Relaxed structures: I41md NbP(001) on Fd-3m Ge(110)

6 cells of NbP(001) on 3 of Ge(110), with [010] along [1-1-2]; the film is strained by +3.9% and −2.0% in the plane and −0.7% along its normal. The learned potential PET-MAD placed the film on the substrate, for up to three pairs of terminations. DFT then relaxed up to 6 Å on each side of the interface, with the rest of the substrate held and the rest of the film rigid, and the same atoms of each slab alone.

The interface (66 Ge, 6 H, 30 Nb and 30 P atoms), relaxed in r2SCAN+rVV10:
132
Lattice="4.0008 5.658 0 -8.0016 5.658 0 0 0 50.4" pbc="T T F"
H 0.011 1.942 7.431
H -6 5.136 7.428
H -1.999 5.136 7.428
H 2.002 5.136 7.428
H -3.99 7.6 7.431
H 0.011 7.6 7.431
Ge -3.997 2.852 8.673
Ge 0.004 2.852 8.673
Ge -1.997 4.229 8.673
Ge 2.004 4.229 8.673
Ge -3.997 8.509 8.673
Ge -1.997 9.887 8.673
Ge 0.004 1.418 10.644
Ge -5.998 5.659 10.645
Ge -1.997 5.659 10.645
Ge 2.004 5.659 10.645
Ge -3.997 7.076 10.644
Ge 0.004 7.076 10.644
Ge -3.999 2.829 12.647
Ge 0.002 2.829 12.647
Ge -5.999 4.246 12.647
Ge -1.998 4.246 12.647
Ge 2.003 4.246 12.647
Ge -3.999 8.487 12.647
Ge 0 1.415 14.648
Ge -6.001 5.658 14.648
Ge -2 5.658 14.648
Ge 2 5.658 14.648
Ge -4.001 7.072 14.648
Ge 0 7.072 14.648
Ge -4.001 2.829 16.648
Ge 0 2.829 16.648
Ge -6.001 4.244 16.648
Ge -2 4.244 16.648
Ge 2 4.244 16.648
Ge -4.001 8.487 16.648
Ge 0 1.415 18.648
Ge -6.001 5.658 18.648
Ge -2 5.658 18.648
Ge 2 5.658 18.648
Ge -4.001 7.072 18.648
Ge 0 7.072 18.648
Ge -4.001 2.829 20.649
Ge 0 2.829 20.649
Ge -6.001 4.244 20.649
Ge -2 4.244 20.649
Ge 2 4.244 20.649
Ge -4.001 8.487 20.649
Ge 0 1.415 22.649
Ge -6.001 5.658 22.649
Ge -2 5.658 22.649
Ge 2 5.658 22.649
Ge -4.001 7.072 22.649
Ge 0 7.072 22.649
Ge -3.98 2.865 24.617
Ge -1.961 4.242 24.627
Ge -4.047 8.482 24.625
Ge -2.028 9.859 24.615
Ge 0.016 2.813 24.672
Ge 1.985 4.26 24.672
Ge -1.959 5.735 26.544
Ge -4.065 6.979 26.535
Ge -6.068 5.573 26.616
Ge 0.054 7.134 26.611
Ge -0.007 1.435 26.717
Ge 2.014 5.642 26.714
Ge -3.779 2.911 28.598
Ge -2.232 9.77 28.597
Ge -3.86 7.918 28.747
Ge -2.223 4.825 28.772
Ge 0.09 2.143 29.121
Ge 1.954 4.97 29.125
Nb -2.278 1.643 30.745
Nb -7.696 5.481 30.747
Nb -0.27 4.441 30.763
Nb -2.977 6.391 30.827
Nb -5.699 8.336 30.765
Nb -4.974 3.569 30.869
P -2.631 4.017 31.694
P -5.334 5.96 31.667
P -0.631 6.823 31.667
P -3.33 8.762 31.686
P 0.012 2.135 31.784
P 2.022 4.987 31.786
Nb -0.985 0.732 33.617
Nb -3.646 2.612 33.575
Nb 1.016 3.561 33.612
Nb -6.323 4.508 33.572
Nb -1.644 5.435 33.566
Nb -4.323 7.345 33.563
P -1.322 3.091 34.54
P -3.983 4.977 34.513
P 0.673 5.917 34.541
P -6.641 6.861 34.54
P -1.985 7.802 34.514
P -4.646 9.688 34.538
Nb 0.017 2.146 36.454
Nb -2.651 4.032 36.454
Nb 2.017 4.975 36.454
Nb -5.318 5.918 36.454
Nb -0.65 6.861 36.454
Nb -3.317 8.747 36.454
P -2.316 1.674 37.375
P -4.983 3.56 37.375
P -0.316 4.503 37.375
P -7.65 5.447 37.375
P -2.983 6.389 37.375
P -5.65 8.275 37.375
Nb -1.313 3.089 39.24
Nb -3.98 4.975 39.24
Nb 0.688 5.918 39.24
Nb -6.647 6.861 39.24
Nb -1.98 7.804 39.24
Nb -4.647 9.69 39.24
P -0.98 0.732 40.204
P -3.647 2.618 40.204
P 1.021 3.561 40.204
P -6.314 4.504 40.204
P -1.647 5.447 40.204
P -4.314 7.333 40.204
Nb -2.312 1.673 42.155
Nb -4.979 3.559 42.155
Nb -0.311 4.502 42.155
Nb -7.646 5.445 42.155
Nb -2.978 6.388 42.155
Nb -5.646 8.274 42.155
P 0.02 2.144 43.01
P -2.647 4.03 43.01
P 2.02 4.973 43.01
P -5.314 5.916 43.01
P -0.647 6.859 43.01
P -3.314 8.745 43.01

The strained slab of I41md NbP(001) alone (30 Nb and 30 P atoms), relaxed in r2SCAN+rVV10:
60
Lattice="4.0008 5.658 0 -8.0016 5.658 0 0 0 25.6" pbc="T T F"
Nb -2.324 1.664 6.731
Nb -4.991 3.55 6.731
Nb -0.323 4.494 6.731
Nb -7.658 5.436 6.731
Nb -2.99 6.38 6.731
Nb -5.658 8.265 6.731
P 0.01 2.136 7.469
P -2.657 4.022 7.469
P 2.011 4.965 7.469
P -5.324 5.908 7.469
P -0.657 6.851 7.469
P -3.324 8.737 7.469
Nb -0.99 0.722 9.381
Nb -3.657 2.608 9.381
Nb 1.01 3.551 9.381
Nb -6.324 4.494 9.381
Nb -1.657 5.437 9.381
Nb -4.324 7.323 9.381
P -1.323 3.079 10.322
P -3.991 4.965 10.322
P 0.677 5.908 10.322
P -6.658 6.851 10.322
P -1.99 7.794 10.322
P -4.657 9.68 10.322
Nb 0.01 2.137 12.239
Nb -2.657 4.023 12.239
Nb 2.011 4.966 12.239
Nb -5.324 5.909 12.239
Nb -0.657 6.852 12.239
Nb -3.324 8.738 12.239
P -2.322 1.665 13.16
P -4.99 3.551 13.16
P -0.322 4.494 13.16
P -7.657 5.437 13.16
P -2.989 6.38 13.16
P -5.656 8.266 13.16
Nb -1.319 3.079 15.025
Nb -3.987 4.965 15.025
Nb 0.681 5.908 15.025
Nb -6.654 6.851 15.025
Nb -1.986 7.794 15.025
Nb -4.653 9.68 15.025
P -0.986 0.722 15.989
P -3.653 2.608 15.989
P 1.014 3.551 15.989
P -6.321 4.494 15.989
P -1.653 5.437 15.989
P -4.32 7.323 15.989
Nb -2.318 1.663 17.94
Nb -4.985 3.549 17.94
Nb -0.317 4.492 17.94
Nb -7.652 5.435 17.94
Nb -2.985 6.378 17.94
Nb -5.652 8.264 17.94
P 0.014 2.135 18.795
P -2.654 4.021 18.795
P 2.014 4.963 18.795
P -5.321 5.907 18.795
P -0.653 6.849 18.795
P -3.32 8.736 18.795
